Relaxed structures: Pm-3m SrTiO3(100) on Fd-3m Si(100)

5 cells of SrTiO3(100) on 5 of Si(100), with [01-2] along [01-3]; the film is strained by −1.6% and −1.6% in the plane and +1.2% along its normal. The learned potential PET-MAD placed the film on the substrate, for up to three pairs of terminations. DFT then relaxed up to 6 Å on each side of the interface, with the rest of the substrate held and the rest of the film rigid, and the same atoms of each slab alone.

The interface (10 H, 75 O, 85 Si, 25 Sr and 25 Ti atoms), relaxed in r2SCAN+rVV10:
220
Lattice="3.8403 7.6806 0 -7.6806 3.8403 0 0 0 56" pbc="T T F"
H -1.918 1.659 6.55
H -5.758 5.5 6.55
H -1.918 5.5 6.55
H 1.923 5.5 6.55
H -1.918 9.34 6.55
H -5.766 3.691 7.7
H -1.926 3.691 7.7
H -5.766 7.531 7.7
H -1.926 7.531 7.7
H 1.915 7.531 7.7
Si -1.921 2.223 7.924
Si -5.761 6.063 7.924
Si -1.92 6.063 7.924
Si 1.92 6.063 7.924
Si -1.921 9.904 7.924
Si -0.001 1.895 9.215
Si -3.842 5.736 9.215
Si -0.001 5.736 9.215
Si -3.842 9.576 9.215
Si -0.001 9.576 9.215
Si -3.84 3.818 10.572
Si 0 3.818 10.572
Si -3.84 7.658 10.572
Si 0 7.658 10.572
Si -3.84 11.498 10.572
Si -5.761 3.842 11.928
Si -1.921 3.842 11.928
Si 1.92 3.842 11.928
Si -1.921 7.683 11.928
Si 1.92 7.683 11.928
Si -1.92 1.92 13.282
Si -5.76 5.76 13.282
Si -1.92 5.76 13.282
Si 1.92 5.76 13.282
Si -1.92 9.601 13.282
Si -3.84 1.92 14.64
Si 0 1.92 14.64
Si -3.84 5.76 14.64
Si 0 5.76 14.64
Si -3.84 9.601 14.64
Si 0 0 15.998
Si -3.84 3.84 15.998
Si 0 3.84 15.998
Si -3.84 7.681 15.998
Si 0 7.681 15.998
Si -5.76 3.84 17.355
Si -1.92 3.84 17.355
Si 1.92 3.84 17.355
Si -1.92 7.681 17.355
Si 1.92 7.681 17.355
Si -1.92 1.92 18.713
Si -5.76 5.76 18.713
Si -1.92 5.76 18.713
Si 1.92 5.76 18.713
Si -1.92 9.601 18.713
Si -3.84 1.92 20.071
Si 0 1.92 20.071
Si -3.84 5.76 20.071
Si 0 5.76 20.071
Si -3.84 9.601 20.071
Si 0 0 21.429
Si -3.84 3.84 21.429
Si 0 3.84 21.429
Si -3.84 7.681 21.429
Si 0 7.681 21.429
Si -5.76 3.84 22.786
Si -1.92 3.84 22.786
Si 1.92 3.84 22.786
Si -1.92 7.681 22.786
Si 1.92 7.681 22.786
Si -1.92 1.92 24.144
Si -5.76 5.76 24.144
Si -1.92 5.76 24.144
Si 1.92 5.76 24.144
Si -1.92 9.601 24.144
Si -3.835 9.634 25.449
Si 0 1.993 25.511
Si -3.84 5.702 25.524
Si -0.005 9.528 25.497
Si -0.006 5.771 25.551
Si -7.653 3.882 26.787
Si -3.852 7.716 26.754
Si -3.824 3.709 26.875
Si -0.056 3.883 26.962
Si -0.024 7.673 26.971
Si -5.761 3.843 28.19
Si -2.037 7.64 28.247
Si -5.717 7.732 28.182
Si 2.007 7.747 28.227
Si -1.991 3.765 28.367
Si -2.796 5.733 29.413
Si -5.29 5.795 29.396
Si 2.607 5.834 29.418
Si -2.666 9.595 29.408
Si -1.1 1.853 29.61
O 2.4 6.071 31.093
O -2.484 9.562 31.096
O -1.209 1.29 31.245
Ti 0.745 2.269 31.416
O -0.529 3.807 31.636
Ti -1.653 5.257 31.673
Ti 1.192 7.662 31.709
Ti -4.803 3.074 31.844
O -0.213 6.471 31.762
Ti -3.991 8.312 31.843
O 0.068 9.115 31.755
O -3.339 4.128 31.858
O -6.107 4.46 31.902
O -2.873 6.955 32.013
O -5.519 7.311 31.96
O 1.525 7.596 33.507
Sr -2.06 2.636 33.552
Sr 0.915 4.9 33.611
O -3.975 8.767 33.616
O 0.455 2.252 33.703
O -4.95 2.878 33.662
O -1.732 5.26 33.701
Sr -4.427 5.686 33.652
Sr -1.327 7.963 33.707
Sr -3.631 11.216 33.76
O -5.556 7.283 35.539
Ti 0.564 2.291 35.57
O -3.284 4.164 35.61
O -5.941 4.566 35.619
Ti -1.73 5.314 35.596
O -0.195 6.514 35.576
O -2.908 6.894 35.566
O 0.201 9.164 35.582
O -0.975 1.1 35.661
Ti -4.806 3.027 35.684
O -0.572 3.817 35.698
O 2.474 6.115 35.684
Ti 1.355 7.641 35.702
Ti -4.032 8.432 35.675
O -2.5 9.565 35.731
O 0.568 2.269 37.602
Sr -2.12 2.653 37.602
O -4.808 3.037 37.602
Sr 0.952 4.957 37.602
O -1.736 5.341 37.602
Sr -4.424 5.725 37.602
O 1.336 7.645 37.602
Sr -1.352 8.029 37.602
O -4.04 8.413 37.602
Sr -3.656 11.101 37.602
O -0.968 1.117 39.576
Ti 0.568 2.269 39.576
Ti -4.808 3.037 39.576
O -0.584 3.805 39.576
O -3.272 4.189 39.576
O -5.96 4.573 39.576
Ti -1.736 5.341 39.576
O 2.489 6.109 39.576
O -0.2 6.493 39.576
O -2.888 6.877 39.576
O -5.576 7.261 39.576
Ti 1.336 7.645 39.576
Ti -4.04 8.413 39.576
O 0.184 9.181 39.576
O -2.504 9.565 39.576
O 0.568 2.269 41.551
Sr -2.12 2.653 41.551
O -4.808 3.037 41.551
Sr 0.952 4.957 41.551
O -1.736 5.341 41.551
Sr -4.424 5.725 41.551
O 1.336 7.645 41.551
Sr -1.352 8.029 41.551
O -4.04 8.413 41.551
Sr -3.656 11.101 41.551
O -0.968 1.117 43.525
Ti 0.568 2.269 43.525
Ti -4.808 3.037 43.525
O -0.584 3.805 43.525
O -3.272 4.189 43.525
O -5.96 4.573 43.525
Ti -1.736 5.341 43.525
O 2.489 6.109 43.525
O -0.2 6.493 43.525
O -2.888 6.877 43.525
O -5.576 7.261 43.525
Ti 1.336 7.645 43.525
Ti -4.04 8.413 43.525
O 0.184 9.181 43.525
O -2.504 9.565 43.525
Sr -2.115 2.655 45.445
Sr 0.957 4.96 45.445
Sr -4.42 5.728 45.445
Sr -1.348 8.032 45.445
Sr -3.652 11.104 45.445
O 0.568 2.266 45.48
O -4.809 3.034 45.48
O -1.736 5.338 45.48
O 1.336 7.643 45.48
O -4.041 8.411 45.48
O -0.967 1.114 47.464
Ti 0.573 2.271 47.505
Ti -4.803 3.039 47.505
O -0.586 3.801 47.463
O -3.272 4.186 47.464
O -5.962 4.569 47.463
Ti -1.731 5.344 47.505
O 2.486 6.105 47.463
O -0.199 6.49 47.464
O -2.89 6.873 47.463
O -5.576 7.258 47.464
Ti 1.341 7.648 47.505
Ti -4.035 8.416 47.505
O 0.182 9.178 47.463
O -2.504 9.562 47.464
Sr -2.114 2.656 49.243
Sr 0.958 4.96 49.243
Sr -4.418 5.728 49.243
Sr -1.346 8.033 49.243
Sr -3.65 11.105 49.243
O 0.567 2.264 49.43
O -4.809 3.032 49.43
O -1.737 5.337 49.43
O 1.335 7.641 49.43
O -4.041 8.409 49.43

The strained slab of Pm-3m SrTiO3(100) alone (75 O, 25 Sr and 25 Ti atoms), relaxed in r2SCAN+rVV10:
125
Lattice="3.8403 7.6806 0 -7.6806 3.8403 0 0 0 30.72" pbc="T T F"
O -0.955 1.107 6.512
O -0.571 3.799 6.511
O -3.259 4.18 6.511
O -5.947 4.567 6.511
O 2.502 6.104 6.512
O -0.187 6.484 6.512
O -2.875 6.872 6.511
O -5.563 7.252 6.511
O 0.197 9.175 6.512
O -2.491 9.556 6.511
Ti 0.544 2.274 6.602
Ti -4.833 3.042 6.602
Ti -1.761 5.346 6.602
Ti 1.312 7.651 6.602
Ti -4.065 8.419 6.602
Sr -2.13 2.653 8.353
Sr 0.942 4.957 8.353
Sr -4.434 5.725 8.353
Sr -1.362 8.029 8.353
Sr -3.667 11.102 8.354
O 0.567 2.267 8.458
O -4.81 3.034 8.458
O -1.738 5.338 8.458
O 1.334 7.643 8.458
O -4.041 8.411 8.458
O -0.973 1.115 10.433
Ti 0.561 2.268 10.446
Ti -4.816 3.036 10.446
O -0.589 3.804 10.434
O -3.277 4.188 10.433
O -5.965 4.572 10.434
Ti -1.744 5.34 10.446
O 2.483 6.108 10.434
O -0.205 6.492 10.433
O -2.893 6.877 10.434
O -5.581 7.26 10.434
Ti 1.329 7.645 10.446
Ti -4.048 8.413 10.446
O 0.179 9.181 10.434
O -2.509 9.564 10.434
O 0.562 2.268 12.391
Sr -2.126 2.652 12.391
O -4.814 3.036 12.391
Sr 0.946 4.956 12.391
O -1.742 5.34 12.391
Sr -4.43 5.724 12.391
O 1.33 7.644 12.391
Sr -1.358 8.029 12.391
O -4.046 8.413 12.391
Sr -3.662 11.101 12.391
O -0.974 1.116 14.366
Ti 0.562 2.268 14.366
Ti -4.814 3.036 14.366
O -0.59 3.804 14.366
O -3.278 4.188 14.366
O -5.966 4.572 14.366
Ti -1.742 5.34 14.366
O 2.482 6.108 14.366
O -0.206 6.492 14.366
O -2.894 6.877 14.366
O -5.582 7.261 14.366
Ti 1.33 7.644 14.366
Ti -4.046 8.413 14.366
O 0.178 9.181 14.366
O -2.51 9.565 14.366
O 0.562 2.268 16.34
Sr -2.126 2.652 16.34
O -4.814 3.036 16.34
Sr 0.946 4.956 16.34
O -1.742 5.34 16.34
Sr -4.43 5.724 16.34
O 1.33 7.644 16.34
Sr -1.358 8.029 16.34
O -4.046 8.413 16.34
Sr -3.662 11.101 16.34
O -0.974 1.116 18.314
Ti 0.562 2.268 18.314
Ti -4.814 3.036 18.314
O -0.59 3.804 18.314
O -3.278 4.188 18.314
O -5.966 4.572 18.314
Ti -1.742 5.34 18.314
O 2.482 6.108 18.314
O -0.206 6.492 18.314
O -2.894 6.877 18.314
O -5.582 7.261 18.314
Ti 1.33 7.644 18.314
Ti -4.046 8.413 18.314
O 0.178 9.181 18.314
O -2.51 9.565 18.314
Sr -2.122 2.655 20.235
Sr 0.95 4.959 20.235
Sr -4.426 5.727 20.235
Sr -1.354 8.031 20.235
Sr -3.658 11.104 20.235
O 0.562 2.266 20.269
O -4.815 3.034 20.269
O -1.743 5.338 20.269
O 1.33 7.642 20.269
O -4.047 8.41 20.269
O -0.974 1.113 22.253
Ti 0.567 2.271 22.294
Ti -4.809 3.039 22.294
O -0.592 3.801 22.252
O -3.278 4.186 22.253
O -5.968 4.569 22.252
Ti -1.737 5.343 22.294
O 2.48 6.105 22.252
O -0.206 6.49 22.253
O -2.896 6.873 22.252
O -5.582 7.258 22.253
Ti 1.335 7.647 22.294
Ti -4.041 8.415 22.294
O 0.176 9.177 22.252
O -2.51 9.562 22.253
Sr -2.12 2.656 24.033
Sr 0.952 4.96 24.033
Sr -4.425 5.728 24.033
Sr -1.352 8.032 24.033
Sr -3.657 11.104 24.033
O 0.561 2.264 24.22
O -4.816 3.032 24.22
O -1.743 5.336 24.22
O 1.329 7.64 24.22
O -4.048 8.408 24.22

The interface (10 H, 75 O, 85 Si, 25 Sr and 25 Ti atoms), relaxed in r2SCAN+rVV10:
220
Lattice="3.8403 7.6806 0 -7.6806 3.8403 0 0 0 57.6" pbc="T T F"
H -1.918 1.659 7.113
H -5.758 5.5 7.113
H -1.918 5.5 7.113
H 1.923 5.5 7.113
H -1.918 9.34 7.113
H -5.766 3.691 8.263
H -1.926 3.691 8.263
H -5.766 7.531 8.263
H -1.926 7.531 8.263
H 1.915 7.531 8.263
Si -1.921 2.223 8.487
Si -5.761 6.063 8.487
Si -1.92 6.063 8.487
Si 1.92 6.063 8.487
Si -1.921 9.904 8.487
Si -0.001 1.895 9.778
Si -3.842 5.736 9.778
Si -0.001 5.736 9.778
Si -3.842 9.576 9.778
Si -0.001 9.576 9.778
Si -3.84 3.818 11.134
Si 0 3.818 11.134
Si -3.84 7.658 11.134
Si 0 7.658 11.134
Si -3.84 11.498 11.134
Si -5.761 3.842 12.49
Si -1.921 3.842 12.49
Si 1.92 3.842 12.49
Si -1.921 7.683 12.49
Si 1.92 7.683 12.49
Si -1.92 1.92 13.845
Si -5.76 5.76 13.845
Si -1.92 5.76 13.845
Si 1.92 5.76 13.845
Si -1.92 9.601 13.845
Si -3.84 1.92 15.203
Si 0 1.92 15.203
Si -3.84 5.76 15.203
Si 0 5.76 15.203
Si -3.84 9.601 15.203
Si 0 0 16.56
Si -3.84 3.84 16.56
Si 0 3.84 16.56
Si -3.84 7.681 16.56
Si 0 7.681 16.56
Si -5.76 3.84 17.918
Si -1.92 3.84 17.918
Si 1.92 3.84 17.918
Si -1.92 7.681 17.918
Si 1.92 7.681 17.918
Si -1.92 1.92 19.276
Si -5.76 5.76 19.276
Si -1.92 5.76 19.276
Si 1.92 5.76 19.276
Si -1.92 9.601 19.276
Si -3.84 1.92 20.634
Si 0 1.92 20.634
Si -3.84 5.76 20.634
Si 0 5.76 20.634
Si -3.84 9.601 20.634
Si 0 0 21.991
Si -3.84 3.84 21.991
Si 0 3.84 21.991
Si -3.84 7.681 21.991
Si 0 7.681 21.991
Si -5.76 3.84 23.349
Si -1.92 3.84 23.349
Si 1.92 3.84 23.349
Si -1.92 7.681 23.349
Si 1.92 7.681 23.349
Si -1.92 1.92 24.707
Si -5.76 5.76 24.707
Si -1.92 5.76 24.707
Si 1.92 5.76 24.707
Si -1.92 9.601 24.707
Si -3.833 1.985 26.044
Si 0.01 5.83 26.036
Si 0.001 1.867 26.076
Si -3.855 5.77 26.111
Si -3.841 9.532 26.061
Si -0.002 3.872 27.307
Si 3.77 7.561 27.449
Si 0.029 7.779 27.382
Si -3.838 3.851 27.478
Si -3.898 7.679 27.522
Si -1.84 3.879 28.724
Si -1.849 7.68 28.745
Si -5.759 3.693 28.86
Si 1.792 3.957 28.874
Si 1.861 7.611 28.868
Si 0.915 1.877 29.444
Si -1.316 1.935 29.942
Si -1.448 5.765 30.011
Si -2.656 9.471 30.003
Si 0.941 5.822 30.215
O 1.273 5.848 31.829
O 0.167 0.615 32.825
Sr 0.437 3.267 32.798
O -2.402 3.62 32.83
Sr -4.948 4.065 32.806
O -4.591 6.659 32.818
Sr 1.218 8.703 32.825
O -1.451 9.152 32.769
Sr -4.134 9.44 32.844
Sr -2.007 6.376 32.934
O -0.673 4.851 34.52
O -0.307 7.466 34.538
O 1.933 4.479 34.619
O 2.312 7.105 34.591
Ti 0.057 0.604 34.66
O -1.097 2.139 34.741
Ti -2.267 3.671 34.657
Ti -4.591 6.744 34.679
O -3.029 7.911 34.735
Ti -1.477 9.069 34.66
O -3.779 2.499 34.843
O -3.406 5.221 34.818
O -6.107 5.603 34.837
O -2.626 10.58 34.803
Ti 0.813 5.98 34.901
O -0.005 0.572 36.747
O -2.19 3.701 36.745
Sr -4.942 4.057 36.72
O 0.786 5.985 36.694
O -4.577 6.805 36.746
O -1.466 8.979 36.732
Sr -4.092 9.428 36.743
Sr 0.419 3.208 36.752
Sr -1.96 6.371 36.759
Sr 1.213 8.747 36.751
Ti 0.047 0.601 38.695
O -1.105 2.137 38.695
O -3.793 2.521 38.695
Ti -2.257 3.673 38.695
O 1.968 4.441 38.695
O -0.721 4.825 38.695
O -3.409 5.209 38.695
O -6.097 5.593 38.695
Ti 0.815 5.977 38.695
Ti -4.561 6.745 38.695
O 2.352 7.129 38.695
O -0.337 7.513 38.695
O -3.025 7.897 38.695
Ti -1.489 9.049 38.695
O -2.641 10.585 38.695
O 0.047 0.601 40.669
Sr 0.431 3.289 40.669
O -2.257 3.673 40.669
Sr -4.945 4.057 40.669
O 0.815 5.977 40.669
Sr -1.873 6.361 40.669
O -4.561 6.745 40.669
Sr 1.2 8.665 40.669
O -1.489 9.049 40.669
Sr -4.177 9.433 40.669
Ti 0.047 0.601 42.644
O -1.105 2.137 42.644
O -3.793 2.521 42.644
Ti -2.257 3.673 42.644
O 1.968 4.441 42.644
O -0.721 4.825 42.644
O -3.409 5.209 42.644
O -6.097 5.593 42.644
Ti 0.815 5.977 42.644
Ti -4.561 6.745 42.644
O 2.352 7.129 42.644
O -0.337 7.513 42.644
O -3.025 7.897 42.644
Ti -1.489 9.049 42.644
O -2.641 10.585 42.644
O 0.047 0.601 44.618
Sr 0.431 3.289 44.618
O -2.257 3.673 44.618
Sr -4.945 4.057 44.618
O 0.815 5.977 44.618
Sr -1.873 6.361 44.618
O -4.561 6.745 44.618
Sr 1.2 8.665 44.618
O -1.489 9.049 44.618
Sr -4.177 9.433 44.618
Ti 0.041 0.597 46.558
O -1.101 2.139 46.578
O -3.789 2.521 46.58
Ti -2.263 3.669 46.558
O 1.971 4.443 46.578
O -0.717 4.825 46.58
O -3.405 5.211 46.578
O -6.093 5.593 46.58
Ti 0.81 5.973 46.558
Ti -4.567 6.741 46.558
O 2.355 7.129 46.58
O -0.333 7.515 46.578
O -3.021 7.897 46.58
Ti -1.495 9.046 46.558
O -2.637 10.587 46.578
O 0.051 0.6 48.545
O -2.253 3.672 48.545
O 0.819 5.976 48.545
O -4.558 6.744 48.545
O -1.485 9.048 48.545
Sr 0.429 3.289 48.639
Sr -4.947 4.057 48.639
Sr -1.875 6.361 48.639
Sr 1.197 8.665 48.639
Sr -4.179 9.433 48.639
Ti 0.039 0.597 50.399
Ti -2.265 3.67 50.399
Ti 0.807 5.974 50.399
Ti -4.569 6.742 50.399
Ti -1.497 9.046 50.399
O -1.095 2.139 50.501
O -3.782 2.522 50.504
O 1.978 4.443 50.501
O -0.71 4.826 50.504
O -3.399 5.211 50.501
O -6.087 5.594 50.504
O 2.362 7.13 50.504
O -0.327 7.515 50.501
O -3.014 7.898 50.504
O -2.631 10.587 50.501

The strained slab of Pm-3m SrTiO3(100) alone (75 O, 25 Sr and 25 Ti atoms), relaxed in r2SCAN+rVV10:
125
Lattice="3.8403 7.6806 0 -7.6806 3.8403 0 0 0 30.72" pbc="T T F"
O 0.058 0.606 6.497
O -2.247 3.679 6.498
O 0.825 5.982 6.498
O -4.551 6.751 6.498
O -1.478 9.056 6.498
Sr 0.441 3.296 6.686
Sr -4.935 4.063 6.686
Sr -1.863 6.368 6.687
Sr 1.209 8.672 6.687
Sr -4.167 9.44 6.687
Ti 0.057 0.608 8.426
Ti -2.247 3.68 8.427
Ti 0.825 5.984 8.426
Ti -4.551 6.752 8.426
Ti -1.479 9.056 8.427
O -1.095 2.143 8.468
O -3.782 2.526 8.469
O 1.978 4.447 8.469
O -0.71 4.831 8.469
O -3.399 5.215 8.469
O -6.087 5.599 8.469
O 2.362 7.135 8.468
O -0.327 7.519 8.469
O -3.014 7.903 8.469
O -2.631 10.591 8.469
O 0.057 0.607 10.445
O -2.247 3.679 10.445
O 0.825 5.984 10.445
O -4.551 6.752 10.445
O -1.479 9.055 10.445
Sr 0.441 3.296 10.483
Sr -4.935 4.065 10.483
Sr -1.863 6.369 10.483
Sr 1.21 8.673 10.483
Sr -4.167 9.44 10.483
Ti 0.057 0.608 12.407
O -1.095 2.144 12.407
O -3.783 2.528 12.407
Ti -2.247 3.68 12.407
O 1.977 4.448 12.407
O -0.711 4.832 12.407
O -3.399 5.216 12.407
O -6.087 5.6 12.407
Ti 0.825 5.984 12.407
Ti -4.551 6.752 12.407
O 2.361 7.136 12.407
O -0.327 7.52 12.407
O -3.015 7.904 12.407
Ti -1.479 9.056 12.407
O -2.631 10.592 12.407
O 0.057 0.608 14.381
Sr 0.441 3.296 14.381
O -2.247 3.68 14.381
Sr -4.935 4.064 14.381
O 0.825 5.984 14.381
Sr -1.863 6.368 14.381
O -4.551 6.752 14.381
Sr 1.209 8.672 14.381
O -1.479 9.056 14.381
Sr -4.167 9.44 14.381
Ti 0.057 0.608 16.356
O -1.095 2.144 16.356
O -3.783 2.528 16.356
Ti -2.247 3.68 16.356
O 1.977 4.448 16.356
O -0.711 4.832 16.356
O -3.399 5.216 16.356
O -6.087 5.6 16.356
Ti 0.825 5.984 16.356
Ti -4.551 6.752 16.356
O 2.361 7.136 16.356
O -0.327 7.52 16.356
O -3.015 7.904 16.356
Ti -1.479 9.056 16.356
O -2.631 10.592 16.356
O 0.057 0.608 18.33
Sr 0.441 3.296 18.33
O -2.247 3.68 18.33
Sr -4.935 4.064 18.33
O 0.825 5.984 18.33
Sr -1.863 6.368 18.33
O -4.551 6.752 18.33
Sr 1.209 8.672 18.33
O -1.479 9.056 18.33
Sr -4.167 9.44 18.33
Ti 0.051 0.604 20.27
O -1.091 2.146 20.29
O -3.78 2.528 20.291
Ti -2.253 3.676 20.27
O 1.981 4.45 20.29
O -0.707 4.832 20.291
O -3.395 5.218 20.29
O -6.084 5.6 20.291
Ti 0.819 5.98 20.27
Ti -4.557 6.748 20.27
O 2.365 7.136 20.291
O -0.323 7.522 20.29
O -3.011 7.904 20.291
Ti -1.485 9.053 20.27
O -2.627 10.594 20.29
O 0.06 0.607 22.257
O -2.244 3.679 22.257
O 0.828 5.983 22.257
O -4.548 6.751 22.257
O -1.476 9.056 22.257
Sr 0.439 3.296 22.351
Sr -4.937 4.064 22.351
Sr -1.865 6.368 22.351
Sr 1.207 8.672 22.351
Sr -4.169 9.44 22.351
Ti 0.049 0.605 24.111
Ti -2.255 3.677 24.111
Ti 0.817 5.981 24.111
Ti -4.559 6.749 24.111
Ti -1.487 9.053 24.111
O -1.085 2.146 24.213
O -3.773 2.529 24.216
O 1.987 4.45 24.213
O -0.7 4.833 24.216
O -3.389 5.218 24.213
O -6.077 5.601 24.216
O 2.372 7.137 24.216
O -0.317 7.522 24.213
O -3.005 7.905 24.216
O -2.621 10.594 24.213
